Relaxed surfaces of Ag2PdF (R3m)

Miller indices refer to the conventional cell with roughly a = 5.8 Å, c = 24.3 Å. A slab's termination, or an adsorbate's site, needn't be the most stable one. Unless it was free, the lattice is the bulk crystal's, which may come from another functional.

A (0001) slab (16 Ag, 8 F and 8 Pd atoms), relaxed in r2SCAN with the first 18 atoms held:
32
Lattice="5.8133 0 0 -2.9067 5.0345 0 0 0 30.4872" pbc="T T F"
F 0.024 0.014 6.244
F -1.09 2.727 6.358
Ag 4.303 0.827 7.685
Ag 1.485 0.858 7.688
Ag 2.868 3.313 7.685
Pd 0.079 3.402 7.908
Pd 0 1.674 9.981
Ag 2.907 1.678 9.984
Pd -1.457 4.197 9.981
Pd 1.457 4.197 9.981
Ag 0 0 12.224
Ag -1.45 2.519 12.229
Ag 1.45 2.519 12.229
Ag 0 5.031 12.229
F 1.471 0.849 14.007
F 4.343 0.849 14.007
F 2.907 3.336 14.007
F 0 3.356 13.98
Ag -0.005 1.685 15.761
Ag -1.449 4.188 15.761
Ag 1.441 4.188 15.781
Pd 2.882 1.664 15.884
Ag 0.017 0.01 18.009
Pd 2.913 0.002 18.039
Pd -1.447 2.521 17.982
Pd 1.458 2.522 18.039
Ag 4.278 0.798 20.251
Ag 1.489 0.86 20.306
Ag 2.83 3.306 20.251
Ag 0.018 3.367 20.276
F -0.147 1.59 21.718
F -1.603 4.113 21.718

A (0001) slab with H2O added as an adsorbate (48 Ag, 24 F, 2 H, 1 O and 24 Pd atoms), relaxed in r2SCAN with the first 54 atoms held:
99
Lattice="0 10.069 0 -8.72 5.0345 0 0 0 30.4872" pbc="T T F"
F -8.696 5.048 6.244
F -2.883 5.048 6.244
F -5.79 10.083 6.244
F -1.09 2.727 6.358
F -3.996 7.762 6.358
F -6.903 12.796 6.358
Ag -2.946 3.313 7.685
Ag -7.235 5.892 7.688
Ag -4.417 5.861 7.685
Ag -1.421 5.892 7.688
Ag -5.852 8.347 7.685
Ag -0.039 8.347 7.685
Ag -7.324 10.896 7.685
Ag -4.328 10.927 7.688
Ag -1.511 10.896 7.685
Pd -5.734 3.402 7.908
Pd -8.641 8.436 7.908
Pd -2.828 8.436 7.908
Ag -2.907 1.678 9.984
Pd 0 1.674 9.981
Pd -7.27 4.197 9.981
Pd -4.357 4.197 9.981
Pd -1.457 4.197 9.981
Ag -5.813 6.713 9.984
Pd -2.907 6.709 9.981
Ag 0 6.713 9.984
Pd -7.263 9.232 9.981
Pd -4.363 9.232 9.981
Pd -1.45 9.232 9.981
Pd -5.813 11.743 9.981
Ag 0 0 12.224
Ag -4.363 2.519 12.229
Ag -1.45 2.519 12.229
Ag -5.813 5.031 12.229
Ag -2.907 5.035 12.224
Ag 0 5.031 12.229
Ag -7.27 7.553 12.229
Ag -4.357 7.553 12.229
Ag -1.456 7.553 12.229
Ag -5.813 10.069 12.224
Ag -2.907 10.066 12.229
Ag -7.264 12.588 12.229
F -1.471 0.849 14.007
F -2.907 3.336 14.007
F -5.813 3.356 13.98
F 0 3.356 13.98
F -7.249 5.884 14.007
F -4.377 5.884 14.007
F -1.436 5.884 14.007
F -5.813 8.371 14.007
F -2.907 8.391 13.98
F 0 8.371 14.007
F -7.284 10.918 14.007
F -4.343 10.918 14.007
Ag -0.011 1.675 15.765
Ag -4.38 4.178 15.785
Ag -1.459 4.181 15.761
Ag -2.917 6.712 15.766
Ag -7.285 9.212 15.773
Ag -4.367 9.21 15.755
Ag -1.468 9.215 15.773
Ag -5.823 11.748 15.761
Ag -7.263 14.252 15.766
Pd -5.85 6.691 15.888
Pd -0.012 6.691 15.877
Pd -2.932 11.728 15.871
Pd -1.458 2.507 17.977
Pd -5.808 5.031 18.04
Ag -2.913 5.03 18.016
Pd -0.007 5.024 18.023
Pd -4.385 7.544 17.984
Pd -1.438 7.546 18.008
Pd -7.298 7.559 18.036
Ag -5.816 10.069 18.003
Pd -2.926 10.053 18.007
Pd -7.261 12.585 17.987
Pd -4.36 12.552 18.031
Ag -8.708 15.087 18.015
Ag -2.978 3.262 20.233
Ag -2.899 8.346 20.195
Ag -5.93 8.354 20.245
Ag -1.544 10.838 20.229
Ag -7.362 10.86 20.244
Ag -5.771 3.336 20.255
Ag -0.062 3.408 20.294
Ag -7.262 5.923 20.287
Ag -4.425 5.873 20.271
Ag -1.452 5.88 20.259
Ag -0.01 8.351 20.297
Ag -4.316 10.831 20.324
F -0.227 1.681 21.71
F -7.234 4.215 21.719
F -5.912 11.568 21.707
F -1.54 7.545 21.841
F -4.462 8.859 21.779
F -1.955 4.316 21.853
O -3.945 6.02 22.451
H -3.135 5.485 22.569
H -3.707 6.934 22.67

A (0001) slab with H2O added as an adsorbate (48 Ag, 24 F, 2 H, 1 O and 24 Pd atoms), relaxed in r2SCAN with the first 54 atoms held:
99
Lattice="0 10.069 0 -8.72 5.0345 0 0 0 30.4872" pbc="T T F"
F -0.151 1.585 6.284
F -1.609 4.111 6.284
F -3.057 6.619 6.284
F -4.516 9.146 6.284
F -5.964 11.654 6.284
F -7.423 14.18 6.284
Ag -2.998 3.298 7.738
Ag -5.799 3.365 7.72
Ag -4.457 5.823 7.738
Ag -7.241 5.889 7.704
Ag -1.427 5.889 7.704
Ag -5.905 8.332 7.738
Ag -0.092 8.332 7.738
Ag -8.705 8.399 7.72
Ag -2.892 8.399 7.72
Ag -7.363 10.858 7.738
Ag -4.334 10.923 7.704
Ag -1.55 10.858 7.738
Ag 0 0 9.973
Pd -4.363 2.519 9.976
Pd -1.45 2.519 9.976
Pd -5.813 5.031 9.976
Ag -2.907 5.035 9.973
Pd 0 5.031 9.976
Pd -7.27 7.554 9.976
Pd -4.357 7.554 9.976
Pd -1.457 7.554 9.976
Ag -5.813 10.069 9.973
Pd -2.907 10.065 9.976
Pd -7.263 12.588 9.976
Pd -2.907 1.678 12.111
Pd -5.813 6.713 12.111
Pd 0 6.713 12.111
Ag 0 1.686 12.22
Ag -7.26 4.192 12.22
Ag -4.367 4.192 12.22
Ag -1.447 4.192 12.22
Ag -2.907 6.72 12.22
Ag -7.273 9.226 12.22
Ag -4.353 9.226 12.22
Ag -1.46 9.226 12.22
Ag -5.813 11.755 12.22
F -1.471 0.849 13.98
F -2.907 3.336 13.98
F -5.813 3.356 14.007
F 0 3.356 14.007
F -7.249 5.884 13.98
F -4.377 5.884 13.98
F -1.436 5.884 13.98
F -5.813 8.371 13.98
F -2.907 8.391 14.007
F 0 8.371 13.98
F -7.284 10.918 13.98
F -4.343 10.918 13.98
Ag -8.714 5.038 15.744
Ag -4.36 2.523 15.761
Ag -1.459 2.521 15.75
Ag -5.799 5.037 15.762
Ag -2.898 5.044 15.756
Ag -7.257 7.564 15.761
Ag -4.355 7.554 15.762
Ag -1.455 7.553 15.771
Ag -8.715 10.066 15.761
Ag -5.799 10.072 15.754
Ag -2.905 10.067 15.771
Ag -7.267 12.58 15.751
Ag -2.909 1.683 18.026
Pd -7.256 4.204 17.969
Pd -4.328 4.19 18.021
Pd -1.461 4.209 17.989
Pd -8.71 6.719 17.969
Ag -5.813 6.715 18.031
Pd -2.933 6.711 18.016
Pd -4.372 9.208 18.015
Pd -1.427 9.243 18.015
Pd -7.251 9.264 18.019
Ag -8.718 11.742 18.027
Pd -5.805 11.735 17.988
Pd -5.749 3.376 20.092
Pd -8.662 8.442 20.087
Pd -2.8 8.452 20.096
Ag -1.416 0.864 20.245
Ag -8.664 13.445 20.246
Ag -2.898 3.301 20.324
Ag -4.417 5.806 20.303
Ag -7.283 5.886 20.252
Ag -1.406 5.9 20.293
Ag -5.894 8.383 20.303
Ag -7.307 10.946 20.322
Ag -4.315 10.936 20.29
F -4.111 7.696 21.552
F -0.911 2.534 21.735
F -2.82 5.01 21.757
F -1.551 9.155 21.75
F -5.793 10.167 21.76
F -6.962 13.061 21.792
O -7.464 5.556 22.494
H -7.39 4.591 22.62
H -8.32 5.836 22.843

A (0001) slab with H2O added as an adsorbate (48 Ag, 24 F, 2 H, 1 O and 24 Pd atoms), relaxed in r2SCAN with the first 54 atoms held:
99
Lattice="0 10.069 0 -8.72 5.0345 0 0 0 30.4872" pbc="T T F"
F -0.151 1.585 6.284
F -1.609 4.111 6.284
F -3.057 6.619 6.284
F -4.516 9.146 6.284
F -5.964 11.654 6.284
F -7.423 14.18 6.284
Ag -2.998 3.298 7.738
Ag -5.799 3.365 7.72
Ag -4.457 5.823 7.738
Ag -7.241 5.889 7.704
Ag -1.427 5.889 7.704
Ag -5.905 8.332 7.738
Ag -0.092 8.332 7.738
Ag -8.705 8.399 7.72
Ag -2.892 8.399 7.72
Ag -7.363 10.858 7.738
Ag -4.334 10.923 7.704
Ag -1.55 10.858 7.738
Ag 0 0 9.973
Pd -4.363 2.519 9.976
Pd -1.45 2.519 9.976
Pd -5.813 5.031 9.976
Ag -2.907 5.035 9.973
Pd 0 5.031 9.976
Pd -7.27 7.554 9.976
Pd -4.357 7.554 9.976
Pd -1.457 7.554 9.976
Ag -5.813 10.069 9.973
Pd -2.907 10.065 9.976
Pd -7.263 12.588 9.976
Pd -2.907 1.678 12.111
Pd -5.813 6.713 12.111
Pd 0 6.713 12.111
Ag 0 1.686 12.22
Ag -7.26 4.192 12.22
Ag -4.367 4.192 12.22
Ag -1.447 4.192 12.22
Ag -2.907 6.72 12.22
Ag -7.273 9.226 12.22
Ag -4.353 9.226 12.22
Ag -1.46 9.226 12.22
Ag -5.813 11.755 12.22
F -1.471 0.849 13.98
F -2.907 3.336 13.98
F -5.813 3.356 14.007
F 0 3.356 14.007
F -7.249 5.884 13.98
F -4.377 5.884 13.98
F -1.436 5.884 13.98
F -5.813 8.371 13.98
F -2.907 8.391 14.007
F 0 8.371 13.98
F -7.284 10.918 13.98
F -4.343 10.918 13.98
Ag -8.712 5.045 15.744
Ag -2.894 5.035 15.737
Ag -5.807 10.067 15.737
Ag -1.459 2.511 15.768
Ag -5.815 5.03 15.761
Ag 0.001 5.035 15.774
Ag -4.365 7.544 15.755
Ag -7.278 7.559 15.768
Ag -1.449 7.556 15.769
Ag -2.901 10.063 15.772
Ag -7.277 12.58 15.768
Ag -4.363 12.574 15.762
Pd -0.003 1.661 18.013
Pd -4.332 4.191 17.982
Pd -1.472 4.193 17.998
Ag -5.841 6.714 18.026
Pd -2.909 6.692 17.982
Pd -4.372 9.219 17.988
Pd -1.413 9.247 18.017
Pd -7.236 9.251 18.018
Pd -5.827 11.709 17.987
Pd -7.285 14.271 17.991
Ag -0.019 6.698 18.068
Ag -2.914 11.735 18.054
Pd -5.716 3.357 20.025
Pd -2.807 8.426 20.055
Pd -8.633 8.46 20.066
Ag -4.395 5.861 20.218
Ag -2.938 3.317 20.32
Ag -7.239 5.913 20.34
Ag -0.008 8.337 20.322
Ag -5.836 8.364 20.314
Ag -7.322 10.92 20.345
Ag -4.324 10.904 20.307
Ag -1.498 10.893 20.329
Ag -1.458 5.873 20.353
F -1.065 2.751 21.632
F -3.968 7.764 21.618
F -6.804 12.881 21.711
F -2.982 5.019 21.832
F -0.007 10.03 21.782
F -5.798 10.098 21.774
O -5.769 5.332 22.367
H -6.179 4.466 22.534
H -4.853 5.272 22.686

A (0001) slab (48 Ag, 24 F and 24 Pd atoms), relaxed in r2SCAN with the first 54 atoms held:
96
Lattice="0 10.069 0 -8.72 5.0345 0 0 0 30.4872" pbc="T T F"
F -8.696 5.048 6.244
F -2.883 5.048 6.244
F -5.79 10.083 6.244
F -1.09 2.727 6.358
F -3.996 7.762 6.358
F -6.903 12.796 6.358
Ag -2.946 3.313 7.685
Ag -7.235 5.892 7.688
Ag -4.417 5.861 7.685
Ag -1.421 5.892 7.688
Ag -5.852 8.347 7.685
Ag -0.039 8.347 7.685
Ag -7.324 10.896 7.685
Ag -4.328 10.927 7.688
Ag -1.511 10.896 7.685
Pd -5.734 3.402 7.908
Pd -8.641 8.436 7.908
Pd -2.828 8.436 7.908
Ag -2.907 1.678 9.984
Pd 0 1.674 9.981
Pd -7.27 4.197 9.981
Pd -4.357 4.197 9.981
Pd -1.457 4.197 9.981
Ag -5.813 6.713 9.984
Pd -2.907 6.709 9.981
Ag 0 6.713 9.984
Pd -7.263 9.232 9.981
Pd -4.363 9.232 9.981
Pd -1.45 9.232 9.981
Pd -5.813 11.743 9.981
Ag 0 0 12.224
Ag -4.363 2.519 12.229
Ag -1.45 2.519 12.229
Ag -5.813 5.031 12.229
Ag -2.907 5.035 12.224
Ag 0 5.031 12.229
Ag -7.27 7.553 12.229
Ag -4.357 7.553 12.229
Ag -1.456 7.553 12.229
Ag -5.813 10.069 12.224
Ag -2.907 10.066 12.229
Ag -7.264 12.588 12.229
F -1.471 0.849 14.007
F -2.907 3.336 14.007
F -5.813 3.356 13.98
F 0 3.356 13.98
F -7.249 5.884 14.007
F -4.377 5.884 14.007
F -1.436 5.884 14.007
F -5.813 8.371 14.007
F -2.907 8.391 13.98
F 0 8.371 14.007
F -7.284 10.918 14.007
F -4.343 10.918 14.007
Ag -0.008 1.672 15.765
Ag -4.374 4.178 15.775
Ag -1.456 4.176 15.754
Ag -2.914 6.717 15.771
Ag -7.289 9.219 15.775
Ag -4.368 9.216 15.756
Ag -1.471 9.213 15.782
Ag -5.828 11.752 15.761
Ag -7.267 14.251 15.762
Pd -5.844 6.703 15.871
Pd -0.026 6.697 15.89
Pd -2.933 11.722 15.875
Pd -1.455 2.498 17.975
Pd -5.811 5.031 18.008
Ag -2.891 5.024 18.002
Pd -0.013 5.022 18.026
Pd -7.285 7.557 18.029
Pd -4.382 7.557 17.982
Pd -1.446 7.551 18.041
Pd -2.931 10.043 18.018
Ag -5.821 10.076 18.005
Pd -7.264 12.587 17.992
Pd -4.358 12.56 18.028
Ag -8.709 15.087 18.019
Ag -2.989 3.278 20.231
Ag -5.761 3.366 20.244
Ag -4.384 5.876 20.222
Ag -5.922 8.349 20.243
Ag -2.923 8.334 20.243
Ag -1.555 10.833 20.228
Ag -7.379 10.859 20.242
Ag -0.036 3.386 20.286
Ag -7.224 5.921 20.274
Ag -1.48 5.896 20.286
Ag -4.328 10.873 20.315
Ag -8.7 13.406 20.313
F -0.193 1.612 21.685
F -7.18 4.245 21.736
F -1.748 4.202 21.743
F -4.503 9.025 21.737
F -5.955 11.626 21.685
F -1.486 7.587 21.822

A (0001) slab with NH3 added as an adsorbate (48 Ag, 24 F, 3 H, 1 N and 24 Pd atoms), relaxed in r2SCAN with the first 54 atoms held:
100
Lattice="0 10.069 0 -8.72 5.0345 0 0 0 30.4872" pbc="T T F"
F -8.696 5.048 6.244
F -2.883 5.048 6.244
F -5.79 10.083 6.244
F -1.09 2.727 6.358
F -3.996 7.762 6.358
F -6.903 12.796 6.358
Ag -2.946 3.313 7.685
Ag -7.235 5.892 7.688
Ag -4.417 5.861 7.685
Ag -1.421 5.892 7.688
Ag -5.852 8.347 7.685
Ag -0.039 8.347 7.685
Ag -7.324 10.896 7.685
Ag -4.328 10.927 7.688
Ag -1.511 10.896 7.685
Pd -5.734 3.402 7.908
Pd -8.641 8.436 7.908
Pd -2.828 8.436 7.908
Ag -2.907 1.678 9.984
Pd 0 1.674 9.981
Pd -7.27 4.197 9.981
Pd -4.357 4.197 9.981
Pd -1.457 4.197 9.981
Ag -5.813 6.713 9.984
Pd -2.907 6.709 9.981
Ag 0 6.713 9.984
Pd -7.263 9.232 9.981
Pd -4.363 9.232 9.981
Pd -1.45 9.232 9.981
Pd -5.813 11.743 9.981
Ag 0 0 12.224
Ag -4.363 2.519 12.229
Ag -1.45 2.519 12.229
Ag -5.813 5.031 12.229
Ag -2.907 5.035 12.224
Ag 0 5.031 12.229
Ag -7.27 7.553 12.229
Ag -4.357 7.553 12.229
Ag -1.456 7.553 12.229
Ag -5.813 10.069 12.224
Ag -2.907 10.066 12.229
Ag -7.264 12.588 12.229
F -1.471 0.849 14.007
F -2.907 3.336 14.007
F -5.813 3.356 13.98
F 0 3.356 13.98
F -7.249 5.884 14.007
F -4.377 5.884 14.007
F -1.436 5.884 14.007
F -5.813 8.371 14.007
F -2.907 8.391 13.98
F 0 8.371 14.007
F -7.284 10.918 14.007
F -4.343 10.918 14.007
Ag -0.011 1.684 15.759
Ag -4.374 4.192 15.779
Ag -1.445 4.191 15.774
Ag -2.914 6.717 15.761
Ag -7.28 9.226 15.778
Ag -4.363 9.227 15.764
Ag -1.468 9.219 15.771
Ag -5.812 11.757 15.766
Ag -7.265 14.252 15.76
Pd -5.839 6.706 15.871
Pd -0.016 6.706 15.885
Pd -2.923 11.731 15.886
Pd -4.338 2.532 18.028
Pd -1.459 2.512 17.995
Ag -8.71 5.031 18
Ag -2.899 5.034 18.018
Pd -5.835 5.053 18.02
Pd -7.283 7.545 18.019
Pd -4.363 7.56 17.974
Pd -1.457 7.55 18.026
Pd -2.901 10.041 18.028
Pd -8.693 10.084 18.033
Ag -5.817 10.091 18.02
Pd -7.254 12.583 17.992
Ag -5.801 3.402 20.228
Ag -0.02 3.38 20.228
Ag -4.469 5.858 20.221
Ag -5.904 8.348 20.232
Ag -0.074 8.333 20.242
Ag -1.527 10.827 20.234
Ag -2.925 3.311 20.284
Ag -7.296 5.94 20.323
Ag -1.427 5.868 20.263
Ag -2.887 8.326 20.295
Ag -4.305 10.892 20.258
Ag -7.265 10.933 20.356
F -4.48 9.076 21.717
F -7.442 14.248 21.714
F -0.34 1.718 21.795
F -3.047 6.347 21.803
F -5.667 11.83 21.767
F -0.053 4.972 21.859
N -2.677 3.498 22.476
H -1.791 3.069 22.731
H -2.652 4.489 22.712
H -3.432 3.048 22.983

A (0001) slab with NH3 added as an adsorbate (48 Ag, 24 F, 3 H, 1 N and 24 Pd atoms), relaxed in r2SCAN with the first 54 atoms held:
100
Lattice="0 10.069 0 -8.72 5.0345 0 0 0 30.4872" pbc="T T F"
F -0.151 1.585 6.284
F -1.609 4.111 6.284
F -3.057 6.619 6.284
F -4.516 9.146 6.284
F -5.964 11.654 6.284
F -7.423 14.18 6.284
Ag -2.998 3.298 7.738
Ag -5.799 3.365 7.72
Ag -4.457 5.823 7.738
Ag -7.241 5.889 7.704
Ag -1.427 5.889 7.704
Ag -5.905 8.332 7.738
Ag -0.092 8.332 7.738
Ag -8.705 8.399 7.72
Ag -2.892 8.399 7.72
Ag -7.363 10.858 7.738
Ag -4.334 10.923 7.704
Ag -1.55 10.858 7.738
Ag 0 0 9.973
Pd -4.363 2.519 9.976
Pd -1.45 2.519 9.976
Pd -5.813 5.031 9.976
Ag -2.907 5.035 9.973
Pd 0 5.031 9.976
Pd -7.27 7.554 9.976
Pd -4.357 7.554 9.976
Pd -1.457 7.554 9.976
Ag -5.813 10.069 9.973
Pd -2.907 10.065 9.976
Pd -7.263 12.588 9.976
Pd -2.907 1.678 12.111
Pd -5.813 6.713 12.111
Pd 0 6.713 12.111
Ag 0 1.686 12.22
Ag -7.26 4.192 12.22
Ag -4.367 4.192 12.22
Ag -1.447 4.192 12.22
Ag -2.907 6.72 12.22
Ag -7.273 9.226 12.22
Ag -4.353 9.226 12.22
Ag -1.46 9.226 12.22
Ag -5.813 11.755 12.22
F -1.471 0.849 13.98
F -2.907 3.336 13.98
F -5.813 3.356 14.007
F 0 3.356 14.007
F -7.249 5.884 13.98
F -4.377 5.884 13.98
F -1.436 5.884 13.98
F -5.813 8.371 13.98
F -2.907 8.391 14.007
F 0 8.371 13.98
F -7.284 10.918 13.98
F -4.343 10.918 13.98
Ag -4.354 2.517 15.76
Ag -1.456 2.522 15.757
Ag -8.717 5.036 15.755
Ag -5.801 5.032 15.758
Ag -2.895 5.044 15.751
Ag -7.263 7.564 15.758
Ag -4.352 7.557 15.754
Ag -1.449 7.561 15.774
Ag -8.718 10.074 15.76
Ag -5.799 10.074 15.751
Ag -2.897 10.068 15.774
Ag -7.264 12.582 15.757
Ag -2.902 1.679 18.036
Pd -7.258 4.211 17.983
Pd -4.325 4.182 18.008
Pd -1.464 4.212 17.99
Pd -8.702 6.712 17.983
Ag -5.813 6.713 18.009
Pd -2.927 6.717 18.007
Pd -4.367 9.21 18.007
Pd -1.434 9.241 18.039
Pd -7.261 9.267 18.008
Pd -5.804 11.729 17.99
Ag -8.717 11.751 18.036
Pd -5.736 3.366 20.083
Pd -2.826 8.437 20.121
Pd -8.673 8.453 20.083
Ag -1.406 0.866 20.271
Ag -2.896 3.301 20.328
Ag -4.391 5.803 20.252
Ag -7.26 5.877 20.27
Ag -1.413 5.903 20.298
Ag -5.89 8.399 20.252
Ag -7.31 10.945 20.328
Ag -4.315 10.928 20.298
Ag -8.673 13.453 20.271
F -4.197 7.646 21.582
F -0.908 2.567 21.757
F -2.84 5.012 21.77
F -1.599 9.146 21.765
F -5.799 10.138 21.77
F -6.951 13.034 21.757
N -7.212 5.905 22.505
H -7.223 4.938 22.819
H -8.055 6.379 22.819
H -6.406 6.371 22.909

A (0001) slab with NH3 added as an adsorbate (48 Ag, 24 F, 3 H, 1 N and 24 Pd atoms), relaxed in r2SCAN with the first 54 atoms held:
100
Lattice="0 10.069 0 -8.72 5.0345 0 0 0 30.4872" pbc="T T F"
F -0.151 1.585 6.284
F -1.609 4.111 6.284
F -3.057 6.619 6.284
F -4.516 9.146 6.284
F -5.964 11.654 6.284
F -7.423 14.18 6.284
Ag -2.998 3.298 7.738
Ag -5.799 3.365 7.72
Ag -4.457 5.823 7.738
Ag -7.241 5.889 7.704
Ag -1.427 5.889 7.704
Ag -5.905 8.332 7.738
Ag -0.092 8.332 7.738
Ag -8.705 8.399 7.72
Ag -2.892 8.399 7.72
Ag -7.363 10.858 7.738
Ag -4.334 10.923 7.704
Ag -1.55 10.858 7.738
Ag 0 0 9.973
Pd -4.363 2.519 9.976
Pd -1.45 2.519 9.976
Pd -5.813 5.031 9.976
Ag -2.907 5.035 9.973
Pd 0 5.031 9.976
Pd -7.27 7.554 9.976
Pd -4.357 7.554 9.976
Pd -1.457 7.554 9.976
Ag -5.813 10.069 9.973
Pd -2.907 10.065 9.976
Pd -7.263 12.588 9.976
Pd -2.907 1.678 12.111
Pd -5.813 6.713 12.111
Pd 0 6.713 12.111
Ag 0 1.686 12.22
Ag -7.26 4.192 12.22
Ag -4.367 4.192 12.22
Ag -1.447 4.192 12.22
Ag -2.907 6.72 12.22
Ag -7.273 9.226 12.22
Ag -4.353 9.226 12.22
Ag -1.46 9.226 12.22
Ag -5.813 11.755 12.22
F -1.471 0.849 13.98
F -2.907 3.336 13.98
F -5.813 3.356 14.007
F 0 3.356 14.007
F -7.249 5.884 13.98
F -4.377 5.884 13.98
F -1.436 5.884 13.98
F -5.813 8.371 13.98
F -2.907 8.391 14.007
F 0 8.371 13.98
F -7.284 10.918 13.98
F -4.343 10.918 13.98
Ag -8.717 5.046 15.745
Ag -5.802 10.066 15.745
Ag -4.361 2.517 15.766
Ag -1.459 2.515 15.755
Ag -5.814 5.034 15.766
Ag -2.907 5.034 15.756
Ag -0.001 5.03 15.766
Ag -4.364 7.548 15.755
Ag -7.272 7.554 15.765
Ag -1.458 7.553 15.766
Ag -2.907 10.063 15.765
Ag -7.274 12.582 15.768
Pd -0.015 1.661 17.994
Pd -4.374 4.187 17.997
Pd -1.474 4.199 17.997
Ag -5.82 6.739 18.035
Pd -2.914 6.693 17.997
Ag -0.041 6.689 18.042
Pd -7.239 9.242 18.011
Pd -4.383 9.225 17.994
Pd -1.429 9.248 18.011
Ag -2.887 11.728 18.035
Pd -5.816 11.751 17.989
Pd -7.264 14.26 17.989
Pd -8.646 8.417 20.062
Pd -2.847 8.442 20.062
Pd -5.809 3.359 20.157
Ag -7.277 10.921 20.249
Ag -8.714 13.409 20.249
Ag -2.951 3.301 20.268
Ag -7.238 5.918 20.259
Ag -4.43 5.862 20.268
Ag -4.307 10.911 20.259
Ag -1.535 5.826 20.382
Ag -5.875 8.434 20.378
Ag -1.447 10.834 20.378
F -1.078 2.668 21.624
F -4.042 7.802 21.624
F -0.009 6.708 21.811
F -3.217 4.855 21.858
F -8.435 4.955 21.859
F -5.74 10.355 21.859
N -5.953 13.345 22.26
H -5.982 12.368 22.555
H -6.814 13.808 22.555
H -5.147 3.741 22.672
